Relaxed crystal structures

TbPd2PtB (P4mm), relaxed in r2SCAN:
{"group": "P4mm", "cell": {"a": 3.979, "c": 4.97}, "sites": [["Tb", "1a", 0, 0, 0], ["Pd", "2c", 0.5, 0, 0.4868], ["Pt", "1b", 0.5, 0.5, 0.8875], ["B", "1b", 0.5, 0.5, 0.2987]]}

LaPd2PtB (P4mm), relaxed in r2SCAN:
{"group": "P4mm", "cell": {"a": 4.069, "c": 5.06}, "sites": [["La", "1a", 0, 0, 0], ["Pd", "2c", 0.5, 0, 0.511], ["Pt", "1b", 0.5, 0.5, 0.1105], ["B", "1b", 0.5, 0.5, 0.6957]]}

YPt3B (P4mm), relaxed in r2SCAN:
{"group": "P4mm", "cell": {"a": 3.957, "c": 5.049}, "sites": [["Y", "1a", 0, 0, 0], ["Pt", "2c", 0.5, 0, 0.5245], ["Pt", "1b", 0.5, 0.5, 0.1251], ["B", "1b", 0.5, 0.5, 0.7179]]}

SrPt3Si (P4mm), relaxed in PBEsol:
{"group": "P4mm", "cell": {"a": 4.116, "c": 5.401}, "sites": [["Sr", "1a", 0, 0, 0], ["Pt", "2c", 0.5, 0, 0.4962], ["Pt", "1b", 0.5, 0.5, 0.1442], ["Si", "1b", 0.5, 0.5, 0.721]]}

KPt3P (P4mm), relaxed in PBEsol:
{"group": "P4mm", "cell": {"a": 4.061, "c": 5.361}, "sites": [["K", "1a", 0, 0, 0], ["Pt", "2c", 0.5, 0, 0.5054], ["Pt", "1b", 0.5, 0.5, 0.1486], ["P", "1b", 0.5, 0.5, 0.7295]]}

ThPt3Be (P4mm), relaxed in PBEsol:
{"group": "P4mm", "cell": {"a": 4.016, "c": 5.217}, "sites": [["Th", "1a", 0, 0, 0], ["Pt", "2c", 0.5, 0, 0.5319], ["Pt", "1b", 0.5, 0.5, 0.1659], ["Be", "1b", 0.5, 0.5, 0.7433]]}

LaIrPt2Si (P4mm), relaxed in r2SCAN:
{"group": "P4mm", "cell": {"a": 4.102, "c": 5.485}, "sites": [["La", "1a", 0, 0, 0], ["Pt", "2c", 0.5, 0, 0.4751], ["Ir", "1b", 0.5, 0.5, 0.1171], ["Si", "1b", 0.5, 0.5, 0.7024]]}

SrPt2AuB (P4mm), relaxed in r2SCAN:
{"group": "P4mm", "cell": {"a": 4.078, "c": 5.142}, "sites": [["Sr", "1a", 0, 0, 0], ["Pt", "2c", 0.5, 0, 0.5273], ["Au", "1b", 0.5, 0.5, 0.1259], ["B", "1b", 0.5, 0.5, 0.6935]]}

BaPt3Si (P4mm), relaxed in PBEsol:
{"group": "P4mm", "cell": {"a": 4.192, "c": 5.451}, "sites": [["Ba", "1a", 0, 0, 0], ["Pt", "2c", 0.5, 0, 0.4912], ["Pt", "1b", 0.5, 0.5, 0.1363], ["Si", "1b", 0.5, 0.5, 0.7062]]}

CaPt3Si (P4mm), relaxed in r2SCAN:
{"group": "P4mm", "cell": {"a": 4.055, "c": 5.429}, "sites": [["Ca", "1a", 0, 0, 0], ["Pt", "2c", 0.5, 0, 0.4955], ["Pt", "1b", 0.5, 0.5, 0.1378], ["Si", "1b", 0.5, 0.5, 0.7236]]}

LuIrPt2Si (P4mm), relaxed in PBEsol:
{"group": "P4mm", "cell": {"a": 3.949, "c": 5.451}, "sites": [["Lu", "1a", 0, 0, 0], ["Pt", "2c", 0.5, 0, 0.4614], ["Ir", "1b", 0.5, 0.5, 0.1137], ["Si", "1b", 0.5, 0.5, 0.708]]}

CaPt2AuB (P4mm), relaxed in r2SCAN:
{"group": "P4mm", "cell": {"a": 3.998, "c": 5.075}, "sites": [["Ca", "1a", 0, 0, 0], ["Pt", "2c", 0.5, 0, 0.5339], ["Au", "1b", 0.5, 0.5, 0.1301], ["B", "1b", 0.5, 0.5, 0.7056]]}

YbPt2AuB (P4mm), relaxed in r2SCAN:
{"group": "P4mm", "cell": {"a": 3.982, "c": 5.097}, "sites": [["Yb", "1a", 0, 0, 0], ["Pt", "2c", 0.5, 0, 0.5433], ["Au", "1b", 0.5, 0.5, 0.1447], ["B", "1b", 0.5, 0.5, 0.721]]}

CaPt2AuB (I4mm), relaxed in r2SCAN:
{"group": "I4mm", "cell": {"a": 4.012, "c": 10.092}, "sites": [["Ca", "2a", 0, 0, 0], ["Pt", "4b", 0, 0.5, 0.2698], ["Au", "2a", 0, 0, 0.5696], ["B", "2a", 0, 0, 0.3536]]}

CaPt2AuB (P4/nmm), relaxed in r2SCAN:
{"group": "P4/nmm", "origin": 2, "cell": {"a": 5.674, "c": 5.05}, "sites": [["Ca", "2a", 0.75, 0.25, 0], ["Pt", "4e", 0, 0, 0.5], ["Au", "2c", 0.25, 0.25, 0.1025], ["B", "2c", 0.25, 0.25, 0.6816]]}

CaPt2AuB (Pmm2), relaxed in r2SCAN:
{"group": "Pmm2", "cell": {"a": 4.136, "b": 3.821, "c": 5.171}, "sites": [["Ca", "1a", 0, 0, 0], ["Au", "1b", 0, 0.5, 0.511], ["Pt", "1c", 0.5, 0, 0.5329], ["Pt", "1d", 0.5, 0.5, 0.1213], ["B", "1d", 0.5, 0.5, 0.7304]]}
